Relaxed point defects in LiAlGe2N4 (Pc)

Each is one defect in a periodic cell, named by the atoms that it adds and removes. Nearby atoms may have rearranged, and its site needn't be the most stable one. Unless it was free, the lattice is the bulk crystal's, which may come from another functional.

One N vacancy (Al8Ge16Li8N31, charge +3), loosely relaxed in r2SCAN:
63
Lattice="-5.0605 5.3916 6.3007 5.0605 5.3916 -6.3007 -5.0647 5.3916 -6.3007" pbc="T T T"
N -1.906 11.838 -9.466
N 0.449 9.906 -9.443
Al -2.688 7.453 -8.265
N 0.605 7.232 -7.973
Al 2.49 7.197 -7.869
Ge -0.02 8.983 -7.876
Al -2.58 12.536 -7.891
N -1.893 8.972 -7.768
Li 0.321 6.281 -6.304
N 2.97 6.257 -6.295
N -4.451 9.725 -6.302
N 0.619 9.732 -6.31
Ge -2.606 9.875 -6.318
Li -5.061 11.683 -6.302
N -2.082 11.651 -6.293
N -4.436 15.126 -6.307
N -1.878 8.961 -4.846
Ge 2.486 7.191 -4.733
Al -5.153 9.018 -4.726
Al 0.01 8.977 -4.727
Ge -2.591 12.522 -4.707
Al -5.12 14.358 -4.687
N -4.451 7.24 -4.617
N 0.611 7.215 -4.625
N -4.441 12.618 -4.629
Ge -2.686 7.455 -4.343
Li 2.537 4.548 -3.19
N -4.604 9.91 -3.152
Ge -5.092 11.703 -3.152
N -6.958 11.818 -3.207
Li -2.555 4.487 -3.146
N 0.454 4.518 -3.131
Ge -5.121 6.285 -3.119
Ge -0.01 6.31 -3.14
N -1.895 6.425 -3.104
Li -2.533 9.948 -3.101
N 0.449 9.911 -3.148
N -1.9 11.836 -3.143
N 0.609 1.853 -1.672
N -4.43 7.236 -1.683
N 0.622 7.25 -1.668
Ge -0.088 3.613 -1.57
Ge -5.067 8.979 -1.59
Ge -0.067 8.976 -1.62
N -1.934 3.551 -1.484
Al -2.566 7.173 -1.497
N -6.954 8.935 -1.525
N -1.92 8.933 -1.473
Li -0.005 0.919 -0.006
Ge -2.583 4.449 -0.002
N -2.048 6.221 0.002
Li -5.069 6.285 0.003
Ge -7.71 9.499 -0.002
N -4.444 9.723 -0.007
Ge -2.566 9.855 0.007
N -1.937 3.538 1.48
Ge -2.57 7.164 1.506
N -6.952 8.91 1.516
N -1.918 8.915 1.472
Al -5.064 8.973 1.59
N -4.429 7.222 1.679
Li -2.551 4.501 3.136
Ge -5.107 6.299 3.135

One N vacancy (Al8Ge16Li8N31, charge +1), loosely relaxed in r2SCAN:
63
Lattice="-5.0605 5.3916 6.3007 5.0605 5.3916 -6.3007 -5.0647 5.3916 -6.3007" pbc="T T T"
Li -2.524 9.886 -9.457
N 0.449 9.971 -9.41
N -1.924 11.85 -9.447
N 0.617 7.244 -7.973
Al -2.575 7.192 -7.873
Al 2.491 7.195 -7.878
Ge -0.058 8.984 -7.882
Al -2.614 12.581 -7.867
N -1.92 8.942 -7.787
Li -5.07 6.288 -6.287
N -2.082 6.257 -6.298
Li -0.006 6.276 -6.324
N 2.974 6.251 -6.301
N -4.44 9.73 -6.32
N 0.614 9.74 -6.313
Ge -2.574 9.852 -6.309
Li -5.051 11.681 -6.277
N -2.085 11.654 -6.302
N -4.43 15.122 -6.305
N -1.909 8.932 -4.832
Ge -2.578 7.196 -4.747
N 0.627 7.225 -4.651
Ge 2.494 7.193 -4.742
Al -5.103 8.988 -4.739
Al -0.039 8.976 -4.727
Ge -2.583 12.587 -4.727
Al -5.101 14.407 -4.706
N -4.439 7.243 -4.586
N -4.448 12.642 -4.601
Li -2.544 4.492 -3.156
N 0.461 4.512 -3.166
Ge -0.015 6.3 -3.185
N -1.898 6.436 -3.182
N -4.607 9.899 -3.161
Li -2.536 9.893 -3.171
N 0.463 9.919 -3.16
N -6.97 11.832 -3.159
N -1.907 11.836 -3.161
Ge -5.108 6.395 -3.078
Ge -5.105 11.705 -3.137
N 0.616 1.85 -1.675
N 0.569 7.236 -1.676
Ge -0.046 3.592 -1.593
Al -2.282 7.196 -1.569
Ge -5.124 8.922 -1.635
Ge -0.015 9.017 -1.594
N -1.913 3.558 -1.491
N -6.991 8.93 -1.488
N -1.899 8.975 -1.497
N -4.437 9.65 -0.052
Ge -2.584 4.451 -0.015
N -2.134 6.265 -0.003
Ge -7.624 9.855 0.002
Ge -2.575 9.855 -0.005
Li -5.105 6.235 0.079
N -1.909 3.544 1.458
N -6.974 8.933 1.475
N -1.906 8.934 1.464
Ge -2.582 7.202 1.585
Al -5.107 8.963 1.571
N -4.445 7.219 1.664
Li -2.527 4.494 3.131
Ge -5.104 6.317 3.153

One N vacancy (Al8Ge16Li8N31, charge -1), loosely relaxed in r2SCAN:
63
Lattice="-5.0605 5.3916 6.3007 5.0605 5.3916 -6.3007 -5.0647 5.3916 -6.3007" pbc="T T T"
N -1.931 11.742 -9.472
Li -2.542 9.81 -9.425
N 0.439 9.9 -9.426
N 0.611 7.231 -7.961
Al 2.492 7.219 -7.874
Ge -0.061 8.971 -7.865
Al -2.586 12.513 -7.895
Al -2.572 7.049 -7.763
N -1.919 8.845 -7.691
Li -5.091 6.285 -6.255
Li 0.088 6.275 -6.273
N 2.956 6.267 -6.3
N -4.438 9.729 -6.289
N 0.623 9.721 -6.297
N -2.082 11.641 -6.31
Li -5.064 11.684 -6.295
N -4.432 15.125 -6.322
Ge -2.562 9.846 -6.236
Ge -2.545 7.229 -4.815
Ge -2.563 12.652 -4.785
Ge 2.482 7.183 -4.714
Al -5.105 8.977 -4.701
Al -0.056 9.005 -4.69
N -1.913 9.075 -4.703
Al -5.071 14.387 -4.733
N -4.486 7.245 -4.59
N 0.606 7.238 -4.614
N -4.431 12.633 -4.629
Li -2.528 4.526 -3.209
Li -7.579 9.875 -3.153
Ge -5.097 11.716 -3.156
N -1.894 11.925 -3.175
N 0.438 4.509 -3.144
Ge -5.107 6.31 -3.143
Ge -0.077 6.312 -3.139
N -1.916 6.467 -3.132
N -4.608 9.929 -3.139
Li -2.553 9.946 -3.112
N 0.475 9.931 -3.127
N -6.961 11.853 -3.149
N -4.431 7.215 -1.658
N 0.609 7.234 -1.673
N 0.626 1.828 -1.628
Ge -0.03 3.587 -1.561
Al -2.567 7.2 -1.571
N -6.948 8.795 -1.589
Ge -5.114 8.945 -1.602
Ge -0.045 8.987 -1.571
N -1.906 3.571 -1.477
N -1.916 8.956 -1.476
Ge -7.588 9.995 -0.269
Ge -2.573 4.47 0.007
Li -5.068 6.289 0.01
N -2.082 6.265 0.021
N -4.44 9.722 -0.02
Ge -2.57 9.857 0.005
N -6.989 9.019 1.34
N -1.917 3.539 1.477
N -1.893 8.938 1.477
Ge -2.572 7.205 1.583
Al -5.132 8.993 1.563
N -4.441 7.247 1.69
Ge -5.095 6.327 3.168

One N vacancy (Al8Ge16Li8N31, atomic moments summing to 0.7 μB), loosely relaxed in r2SCAN:
63
Lattice="-5.0605 5.3916 6.3007 5.0605 5.3916 -6.3007 -5.0647 5.3916 -6.3007" pbc="T T T"
N -1.924 11.79 -9.455
Li -2.539 9.84 -9.435
N 0.433 9.896 -9.429
N 0.605 7.221 -7.972
Al -2.602 7.132 -7.903
Al 2.487 7.199 -7.877
Ge -0.053 8.964 -7.87
Al -2.582 12.556 -7.874
N -1.919 8.858 -7.71
Li 0.158 6.27 -6.292
N 2.949 6.258 -6.297
N -4.445 9.717 -6.297
N 0.617 9.71 -6.3
Ge -2.579 9.844 -6.263
N -2.082 11.636 -6.303
N -4.434 15.135 -6.316
N -1.918 8.982 -4.766
Ge -2.573 12.628 -4.77
Ge -2.578 7.194 -4.721
Ge 2.477 7.179 -4.717
Al -5.109 8.97 -4.711
Al -0.047 8.979 -4.703
Al -5.082 14.379 -4.73
N -4.471 7.222 -4.608
N 0.602 7.219 -4.615
N -4.439 12.626 -4.635
Li -2.537 4.498 -3.176
Ge -5.092 11.7 -3.166
N -6.962 11.823 -3.176
N -1.908 11.882 -3.178
N 0.446 4.509 -3.138
Ge -5.111 6.301 -3.135
Ge -0.057 6.307 -3.128
N -1.911 6.442 -3.117
N -4.606 9.912 -3.148
Li -2.548 9.904 -3.128
N 0.456 9.918 -3.14
N 0.612 1.825 -1.65
N -4.442 7.227 -1.667
N 0.614 7.239 -1.667
Ge -0.048 3.586 -1.57
Al -2.575 7.197 -1.558
Ge -5.116 8.962 -1.594
Ge -0.044 8.985 -1.574
N -1.915 3.552 -1.477
N -6.965 8.879 -1.53
N -1.913 8.948 -1.475
Ge -7.606 9.984 -0.135
Li -0.04 0.893 0.025
Ge -2.578 4.457 0.005
N -2.084 6.25 0.012
Li -5.069 6.282 0.004
Li -0.006 6.286 0.002
N -4.442 9.716 -0.013
Ge -2.572 9.848 0.004
N -6.986 8.993 1.397
N -1.917 3.528 1.475
N -1.901 8.927 1.477
Ge -2.581 7.192 1.561
Al -5.122 8.986 1.574
N -4.446 7.237 1.682
Li -2.53 4.473 3.142
Ge -5.11 6.312 3.148

One N vacancy (Al8Ge16Li8N31, charge +2, atomic moments summing to 0.6 μB), loosely relaxed in r2SCAN:
63
Lattice="-5.0605 5.3916 6.3007 5.0605 5.3916 -6.3007 -5.0647 5.3916 -6.3007" pbc="T T T"
N 0.438 9.921 -9.426
N -1.977 11.838 -9.449
N 0.621 7.239 -7.967
Al -2.584 7.192 -7.865
Al 2.497 7.192 -7.883
Ge -0.064 8.968 -7.866
Al -2.665 12.573 -7.856
N -1.921 8.938 -7.779
N 2.975 6.244 -6.302
N -2.095 6.263 -6.281
Li -0.021 6.303 -6.323
N -4.438 9.705 -6.313
N 0.614 9.749 -6.318
Ge -2.576 9.845 -6.303
N -2.11 11.654 -6.31
N -4.437 15.13 -6.302
Li -5.005 11.631 -6.229
Ge 2.476 7.201 -4.766
N -1.914 8.933 -4.82
Ge -2.562 7.196 -4.716
N 0.62 7.233 -4.665
Al -5.12 8.998 -4.732
Al -0.042 8.988 -4.73
Ge -2.578 12.582 -4.723
Al -5.115 14.371 -4.731
N -4.441 12.634 -4.612
N -4.436 7.255 -4.532
N 0.477 4.496 -3.169
Li 2.522 4.454 -3.155
Ge -5.194 6.275 -3.19
Ge -0.003 6.271 -3.232
N -1.881 6.408 -3.179
N -4.62 9.921 -3.164
Li -2.543 9.889 -3.164
N 0.482 9.935 -3.177
N -1.905 11.828 -3.163
Li -2.549 4.487 -3.149
Ge -5.112 11.737 -3.143
N -6.971 11.84 -3.148
N 0.61 1.845 -1.674
N 0.477 7.232 -1.673
Ge -0.049 3.585 -1.592
Ge -5.202 9.072 -1.627
Ge -0.003 9.074 -1.611
N -1.913 3.556 -1.492
Al -1.931 7.169 -1.523
N -7.043 8.94 -1.488
N -1.881 8.986 -1.506
N -4.441 9.643 -0.054
Li -0.006 0.903 0.002
Ge -2.583 4.452 -0.02
N -2.088 6.246 0.028
Ge -2.566 9.847 -0.019
Ge -7.641 9.866 0.034
Li -5.124 6.24 0.081
N -1.917 3.538 1.458
N -6.972 8.928 1.478
N -1.917 8.927 1.454
Ge -2.583 7.192 1.586
Al -5.108 8.947 1.578
N -4.443 7.212 1.653
Li -2.538 4.511 3.11
Ge -5.103 6.327 3.146

One N vacancy (Al8Ge16Li8N31, charge -3), loosely relaxed in r2SCAN:
63
Lattice="-5.0605 5.3916 6.3007 5.0605 5.3916 -6.3007 -5.0647 5.3916 -6.3007" pbc="T T T"
N 0.431 9.8 -9.491
Li -2.499 9.88 -9.474
N -1.97 11.766 -9.534
N 0.602 7.222 -7.978
Al -2.585 7.193 -7.86
Al 2.473 7.188 -7.889
Ge -0.049 8.981 -7.925
Al -2.427 12.616 -7.948
N -1.926 8.934 -7.763
N 3.003 6.251 -6.359
N -2.123 6.3 -6.268
Li -0.049 6.294 -6.313
N -4.448 9.688 -6.287
N 0.62 9.71 -6.319
Ge -2.578 9.867 -6.297
N -2.073 11.657 -6.301
N -4.461 15.147 -6.285
Li -5.065 6.297 -6.193
Ge 2.495 7.145 -4.758
N -1.913 8.956 -4.819
Ge -2.597 12.597 -4.759
Ge -2.592 7.203 -4.669
N 0.612 7.257 -4.678
Al -5.106 8.947 -4.654
Al -0.046 8.984 -4.736
N -4.464 12.613 -4.682
Al -5.131 14.369 -4.732
N -4.434 7.223 -4.434
Li -2.579 4.525 -3.153
Ge 0.047 6.336 -3.168
N -1.804 6.448 -3.168
Li -7.576 9.893 -3.165
N 0.461 9.929 -3.177
N -4.614 9.965 -3.174
Ge -5.112 11.712 -3.172
N -6.989 11.87 -3.164
N -1.917 11.852 -3.175
N 0.467 4.504 -3.132
Li -2.57 9.882 -3.145
Ge -4.958 6.334 -2.701
N 0.607 1.836 -1.68
N 0.704 7.257 -1.685
Ge -0.052 3.587 -1.58
Al -2.65 7.184 -1.633
Ge -5.019 8.799 -1.599
Ge -0.008 8.985 -1.578
N -1.921 3.547 -1.494
N -1.875 8.936 -1.499
N -7.025 9.04 -1.491
Li -5.051 6.305 -0.146
Ge -2.577 4.464 -0.011
N -2.066 6.253 0.001
Li 0.014 6.284 -0.038
N -4.461 9.817 0.04
Ge -7.649 9.882 -0.007
Ge -2.603 9.851 -0.037
N -1.909 3.524 1.448
N -1.931 8.921 1.438
Ge -2.587 7.193 1.541
N -6.973 8.943 1.474
N -4.461 7.23 1.638
Al -5.099 9.009 1.57
Ge -5.114 6.317 3.131

One N vacancy (Al8Ge16Li8N31, charge -2, atomic moments summing to 0.5 μB), relaxed in r2SCAN:
63
Lattice="-5.0605 5.3916 6.3007 5.0605 5.3916 -6.3007 -5.0647 5.3916 -6.3007" pbc="T T T"
N 0.434 9.775 -9.507
Li -2.5 9.891 -9.469
N -1.913 11.799 -9.487
N 0.61 7.215 -7.982
Al -2.581 7.192 -7.872
Al 2.48 7.188 -7.88
Ge -0.047 8.963 -7.923
Al -2.493 12.613 -7.917
N -1.922 8.934 -7.775
N -2.114 6.286 -6.285
Li -0.036 6.315 -6.302
N 3.01 6.267 -6.327
N -4.443 9.694 -6.287
N 0.616 9.702 -6.324
Ge -2.572 9.86 -6.303
N -2.067 11.653 -6.308
N -4.445 15.137 -6.304
Li -5.056 6.292 -6.219
N -1.907 8.944 -4.826
Ge -2.589 12.591 -4.757
Al -5.12 14.343 -4.756
Ge -2.598 7.199 -4.699
Ge 2.514 7.169 -4.733
Al -5.098 8.952 -4.659
Al -0.037 8.98 -4.732
N -4.456 12.592 -4.688
N 0.633 7.251 -4.647
N -4.44 7.214 -4.468
Li -2.572 4.507 -3.157
Ge 0.005 6.335 -3.157
N -1.853 6.458 -3.164
Li -7.566 9.888 -3.152
Li -2.561 9.89 -3.156
N 0.46 9.93 -3.17
N -4.609 9.952 -3.163
Ge -5.106 11.703 -3.174
N -6.983 11.863 -3.174
N -1.915 11.85 -3.172
N 0.46 4.52 -3.126
Ge -4.985 6.263 -2.814
N 0.61 1.842 -1.684
N 0.667 7.257 -1.68
Ge -0.051 3.588 -1.575
Al -2.666 7.219 -1.632
Ge -4.987 8.856 -1.559
Ge -0.027 8.992 -1.586
N -1.918 3.55 -1.49
N -6.975 8.996 -1.484
N -1.895 8.956 -1.492
Li -5.054 6.287 -0.119
Ge -2.584 4.462 -0.013
N -2.129 6.271 -0.027
Li -0.018 6.279 -0.04
Ge -7.631 9.868 -0.014
Ge -2.598 9.874 -0.014
N -4.453 9.847 0.063
N -1.922 8.923 1.442
N -1.904 3.543 1.455
Ge -2.596 7.199 1.545
N -6.975 8.94 1.475
N -4.466 7.24 1.639
Al -5.102 9.016 1.58
Ge -5.112 6.323 3.13

One N vacancy (Al8Ge16Li8N31, charge +3), relaxed in HSE06:
63
Lattice="-5.0605 5.3916 6.3007 5.0605 5.3916 -6.3007 -5.0647 5.3916 -6.3007" pbc="T T T"
N 0.448 9.858 -9.461
N -1.962 11.842 -9.461
N 0.621 7.236 -7.978
Al -2.583 7.198 -7.864
Al 2.506 7.198 -7.886
Ge -0.068 8.955 -7.857
N -1.913 8.944 -7.773
Al -2.64 12.574 -7.849
N -2.106 6.257 -6.268
N 2.979 6.251 -6.288
Li -0.021 6.36 -6.292
N -4.431 9.686 -6.296
N 0.622 9.738 -6.326
Ge -2.577 9.838 -6.298
N -2.095 11.644 -6.313
N -4.45 15.136 -6.305
Li -4.99 11.605 -6.246
Ge 2.456 7.225 -4.777
N -1.919 8.934 -4.815
Al -5.115 14.298 -4.776
Ge -2.534 7.197 -4.697
Al -5.129 8.998 -4.71
Al -0.044 8.997 -4.724
N -4.418 12.597 -4.655
Ge -2.558 12.572 -4.731
N 0.62 7.242 -4.648
N -4.413 7.264 -4.464
Ge -5.281 6.094 -3.449
N 0.469 4.5 -3.152
Ge 0.008 6.271 -3.224
N -1.863 6.413 -3.164
Li -2.527 9.892 -3.154
N 0.479 9.952 -3.177
Ge -5.106 11.778 -3.175
N -1.899 11.835 -3.167
N -6.959 11.854 -3.157
Li 2.487 4.425 -3.148
Li -2.525 4.481 -3.143
N -4.616 9.953 -3.144
N 0.614 1.854 -1.68
N 0.495 7.247 -1.677
Ge -0.046 3.586 -1.579
Ge 0.008 9.085 -1.623
Ge -5.278 9.378 -1.571
N -1.904 3.559 -1.482
Al -1.894 7.168 -1.505
N -7.028 8.961 -1.474
N -1.865 8.984 -1.499
Li 0.003 0.924 -0.04
Ge -2.578 4.451 -0.021
N -2.1 6.244 0.033
N -4.42 9.655 -0.034
Ge -2.539 9.852 -0.019
Ge -7.669 9.87 0.065
Li -5.135 6.19 0.155
N -1.92 8.922 1.45
N -1.922 3.545 1.466
N -6.976 8.922 1.474
Ge -2.593 7.193 1.582
Al -5.112 8.95 1.596
N -4.443 7.218 1.659
Li -2.563 4.528 3.098
Ge -5.103 6.339 3.151

One N vacancy (Al8Ge16Li8N31, charge +2, atomic moments summing to 0.6 μB), loosely relaxed in HSE06:
63
Lattice="-5.0605 5.3916 6.3007 5.0605 5.3916 -6.3007 -5.0647 5.3916 -6.3007" pbc="T T T"
N -1.971 11.842 -9.454
N 0.431 9.931 -9.427
N 0.619 7.244 -7.974
Al -2.58 7.196 -7.865
Al 2.5 7.195 -7.884
Ge -0.063 8.969 -7.87
Al -2.663 12.577 -7.858
N -1.915 8.946 -7.773
N 2.971 6.24 -6.301
N -2.099 6.26 -6.277
Li -0.019 6.305 -6.324
N -4.434 9.702 -6.312
N 0.621 9.741 -6.324
Ge -2.577 9.842 -6.3
N -2.117 11.651 -6.309
N -4.434 15.13 -6.301
Li -5.003 11.63 -6.231
Ge 2.474 7.196 -4.769
N -1.918 8.928 -4.823
Ge -2.558 7.193 -4.714
N 0.624 7.232 -4.661
Al -5.121 8.993 -4.73
Al -0.043 8.988 -4.729
Ge -2.58 12.577 -4.725
Al -5.117 14.364 -4.732
N -4.44 12.627 -4.61
N -4.43 7.251 -4.527
Li -2.548 4.487 -3.151
N 0.468 4.498 -3.166
Li 2.518 4.455 -3.155
Ge -5.199 6.275 -3.205
Ge 0.001 6.272 -3.232
N -1.872 6.413 -3.178
N -4.626 9.923 -3.157
Li -2.541 9.886 -3.162
N 0.476 9.941 -3.174
N -6.967 11.846 -3.155
N -1.901 11.832 -3.169
Ge -5.111 11.738 -3.143
N 0.61 1.854 -1.68
N 0.47 7.241 -1.678
Ge -0.048 3.59 -1.589
Ge -5.205 9.086 -1.622
Ge 0.003 9.082 -1.609
N -1.909 3.56 -1.489
Al -1.932 7.167 -1.517
N -7.035 8.944 -1.483
N -1.871 8.984 -1.499
N -4.434 9.638 -0.06
Li -0.005 0.907 -0.004
Ge -2.579 4.447 -0.018
N -2.095 6.24 0.034
Ge -2.563 9.843 -0.018
Ge -7.643 9.867 0.035
Li -5.128 6.227 0.094
N -1.922 3.53 1.457
N -6.978 8.921 1.47
N -1.923 8.921 1.452
Ge -2.587 7.191 1.584
Al -5.11 8.947 1.574
N -4.444 7.21 1.658
Li -2.541 4.512 3.111
Ge -5.104 6.33 3.149

One N vacancy (Al8Ge16Li8N31, charge +1), loosely relaxed in HSE06:
63
Lattice="-5.0605 5.3916 6.3007 5.0605 5.3916 -6.3007 -5.0647 5.3916 -6.3007" pbc="T T T"
Li -2.525 9.886 -9.456
N -1.917 11.853 -9.455
N 0.441 9.987 -9.407
N 0.613 7.252 -7.981
Al -2.572 7.196 -7.874
Al 2.492 7.197 -7.879
Ge -0.056 8.99 -7.885
Al -2.611 12.584 -7.871
N -1.914 8.949 -7.779
N 2.966 6.246 -6.3
Li -5.071 6.291 -6.287
N -2.087 6.256 -6.296
Li -0.005 6.273 -6.329
N -4.436 9.725 -6.322
N 0.619 9.733 -6.315
Ge -2.575 9.855 -6.306
Li -5.045 11.681 -6.277
N -2.093 11.654 -6.301
N -4.426 15.121 -6.306
N -1.917 8.925 -4.837
Ge -2.579 7.191 -4.744
N 0.627 7.222 -4.65
Ge 2.489 7.187 -4.744
Al -5.105 8.987 -4.737
Al -0.042 8.974 -4.725
Ge -2.584 12.583 -4.727
Al -5.102 14.407 -4.704
N -4.437 7.24 -4.578
N -4.445 12.642 -4.6
Li -2.545 4.493 -3.157
N 0.454 4.515 -3.164
Ge -0.01 6.301 -3.186
N -1.889 6.439 -3.183
N -4.618 9.902 -3.152
Li -2.538 9.891 -3.171
N 0.457 9.925 -3.158
N -6.964 11.837 -3.164
N -1.903 11.839 -3.165
Ge -5.107 6.409 -3.066
Ge -5.102 11.709 -3.141
N 0.615 1.856 -1.678
N 0.566 7.244 -1.681
Ge -0.045 3.594 -1.594
Al -2.266 7.194 -1.564
Ge -5.122 8.903 -1.641
Ge -0.012 9.023 -1.593
N -1.909 3.561 -1.488
N -6.984 8.936 -1.481
N -1.891 8.975 -1.493
N -4.434 9.636 -0.064
Ge -2.582 4.447 -0.014
N -2.137 6.259 0.003
Ge -7.625 9.857 0.004
Ge -2.576 9.851 -0.007
Li -5.109 6.229 0.088
N -1.915 3.536 1.455
N -6.979 8.926 1.468
N -1.912 8.931 1.459
Ge -2.581 7.202 1.585
Al -5.107 8.96 1.568
N -4.441 7.215 1.67
Li -2.527 4.494 3.132
Ge -5.104 6.321 3.157

One N vacancy (Al8Ge16Li8N31, atomic moments summing to 0.7 μB), relaxed in HSE06:
63
Lattice="-5.0605 5.3916 6.3007 5.0605 5.3916 -6.3007 -5.0647 5.3916 -6.3007" pbc="T T T"
N 0.445 9.84 -9.474
Li -2.512 9.892 -9.457
N -1.868 11.842 -9.451
N 0.614 7.225 -7.983
Al -2.574 7.193 -7.879
Al 2.49 7.193 -7.871
Ge -0.05 8.96 -7.905
Al -2.553 12.598 -7.881
N -1.913 8.941 -7.78
Li -5.055 6.289 -6.267
N -2.099 6.258 -6.296
Li -0.012 6.305 -6.302
N 2.994 6.266 -6.291
N -4.434 9.711 -6.302
N 0.617 9.707 -6.327
Ge -2.57 9.852 -6.307
N -2.071 11.645 -6.303
N -4.424 15.115 -6.319
N -1.909 8.927 -4.838
Ge -2.585 7.194 -4.739
Ge 2.514 7.191 -4.721
Al -5.096 8.973 -4.696
Al -0.034 8.972 -4.726
N -4.441 12.598 -4.652
Ge -2.579 12.581 -4.742
Al -5.1 14.35 -4.746
N 0.644 7.232 -4.622
N -4.434 7.222 -4.547
Li -2.544 4.485 -3.158
N -1.901 6.465 -3.165
Li -7.572 9.883 -3.151
N -4.608 9.936 -3.152
Li -2.538 9.9 -3.169
N 0.447 9.927 -3.154
Ge -5.102 11.711 -3.163
N -6.969 11.849 -3.179
N -1.905 11.849 -3.166
N 0.443 4.531 -3.13
Ge -0.025 6.326 -3.149
Ge -5.028 6.285 -3.015
N 0.614 1.854 -1.684
N 0.624 7.255 -1.68
Ge -0.046 3.592 -1.576
Al -2.569 7.234 -1.607
Ge -5.018 8.947 -1.571
Ge -0.036 8.997 -1.592
N -1.908 3.556 -1.48
N -6.925 8.947 -1.473
N -1.913 8.97 -1.482
Ge -2.587 4.454 -0.014
Li -5.079 6.241 0.024
N -2.186 6.278 -0.037
Li -0.019 6.286 -0.021
Ge -7.619 9.849 -0.01
N -4.433 9.782 0.029
Ge -2.575 9.876 0.009
N -1.909 3.551 1.46
N -6.977 8.929 1.469
N -1.91 8.924 1.453
Ge -2.593 7.203 1.562
Al -5.105 8.997 1.589
N -4.453 7.235 1.664
Ge -5.107 6.324 3.147

One N vacancy (Al8Ge16Li8N31, charge -1), loosely relaxed in HSE06:
63
Lattice="-5.0605 5.3916 6.3007 5.0605 5.3916 -6.3007 -5.0647 5.3916 -6.3007" pbc="T T T"
N 0.432 9.756 -9.517
Li -2.51 9.892 -9.462
N -1.861 11.819 -9.46
N 0.611 7.212 -7.988
Al -2.576 7.193 -7.883
Al 2.487 7.192 -7.871
Ge -0.051 8.947 -7.922
Al -2.519 12.6 -7.898
N -1.919 8.938 -7.777
N -2.106 6.262 -6.298
Li -0.022 6.332 -6.291
N 3.01 6.279 -6.293
N -4.437 9.7 -6.288
N 0.615 9.682 -6.332
Ge -2.57 9.855 -6.304
N -2.058 11.643 -6.309
N -4.407 15.115 -6.323
Li -5.044 6.288 -6.245
N -1.913 8.925 -4.837
Ge -2.577 12.576 -4.753
Al -5.101 14.316 -4.775
Ge -2.601 7.189 -4.729
Ge 2.519 7.182 -4.71
Al -5.097 8.955 -4.668
Al -0.036 8.973 -4.726
N -4.441 12.569 -4.692
N 0.643 7.244 -4.611
N -4.441 7.205 -4.515
Li -2.56 4.493 -3.157
Li -2.545 9.903 -3.168
N 0.455 9.935 -3.161
N -4.608 9.953 -3.154
Ge -5.101 11.709 -3.18
N -6.974 11.858 -3.19
N -1.907 11.851 -3.169
N 0.432 4.54 -3.112
Ge -0.035 6.343 -3.131
N -1.909 6.488 -3.148
Li -7.546 9.877 -3.139
Ge -4.981 6.214 -2.922
N 0.611 1.856 -1.687
N 0.649 7.268 -1.677
Ge -0.053 3.594 -1.565
Al -2.743 7.282 -1.63
Ge -0.038 8.999 -1.591
N -1.915 3.557 -1.478
N -6.87 8.938 -1.466
Ge -4.91 8.928 -1.529
N -1.904 8.983 -1.478
N -2.219 6.293 -0.063
Ge -2.593 4.465 -0.015
Li -5.057 6.245 -0.045
Li -0.043 6.28 -0.047
Ge -7.597 9.842 -0.023
Ge -2.579 9.891 0.016
N -4.435 9.872 0.083
N -1.911 8.916 1.445
N -1.913 3.552 1.459
Ge -2.605 7.202 1.544
N -6.978 8.928 1.474
Al -5.103 9.023 1.593
N -4.464 7.25 1.658
Ge -5.109 6.33 3.139

One N vacancy (Al8Ge16Li8N31, charge -2, atomic moments summing to 0.5 μB), loosely relaxed in HSE06:
63
Lattice="-5.0605 5.3916 6.3007 5.0605 5.3916 -6.3007 -5.0647 5.3916 -6.3007" pbc="T T T"
N 0.43 9.772 -9.502
Li -2.499 9.889 -9.468
N -1.919 11.801 -9.491
N 0.608 7.219 -7.984
Al -2.58 7.196 -7.87
Al 2.483 7.19 -7.88
Ge -0.047 8.962 -7.923
Al -2.497 12.617 -7.92
N -1.918 8.939 -7.766
N -2.121 6.282 -6.28
Li -0.035 6.312 -6.302
N 3.004 6.263 -6.323
N -4.436 9.69 -6.29
N 0.625 9.696 -6.329
Ge -2.571 9.861 -6.3
N -2.075 11.652 -6.307
N -4.441 15.134 -6.305
Li -5.057 6.294 -6.218
N -1.913 8.939 -4.83
Ge -2.589 12.586 -4.758
Al -5.122 14.342 -4.754
Ge -2.596 7.197 -4.697
Ge 2.513 7.165 -4.734
Al -5.098 8.954 -4.657
Al -0.038 8.977 -4.734
N -4.451 12.592 -4.685
N 0.637 7.247 -4.642
N -4.433 7.217 -4.464
Li -2.57 4.506 -3.158
Ge 0.009 6.333 -3.156
N -1.844 6.461 -3.168
Li -7.567 9.889 -3.153
Li -2.563 9.891 -3.157
N 0.452 9.932 -3.168
N -4.616 9.967 -3.161
Ge -5.108 11.716 -3.176
N -6.981 11.868 -3.177
N -1.909 11.855 -3.177
N 0.454 4.52 -3.124
Ge -4.988 6.257 -2.822
N 0.607 1.85 -1.689
N 0.656 7.266 -1.686
Ge -0.048 3.593 -1.574
Al -2.663 7.219 -1.631
Ge -4.992 8.866 -1.565
Ge -0.026 9 -1.585
N -1.911 3.552 -1.485
N -6.977 9.002 -1.478
N -1.89 8.959 -1.488
Li -5.055 6.283 -0.121
Ge -2.579 4.46 -0.011
N -2.129 6.264 -0.022
Li -0.013 6.28 -0.039
Ge -7.634 9.867 -0.011
Ge -2.594 9.87 -0.012
N -4.446 9.842 0.057
N -1.929 8.915 1.438
N -1.91 3.535 1.453
Ge -2.594 7.194 1.543
N -6.978 8.932 1.468
N -4.46 7.234 1.646
Al -5.099 9.013 1.577
Ge -5.111 6.324 3.133
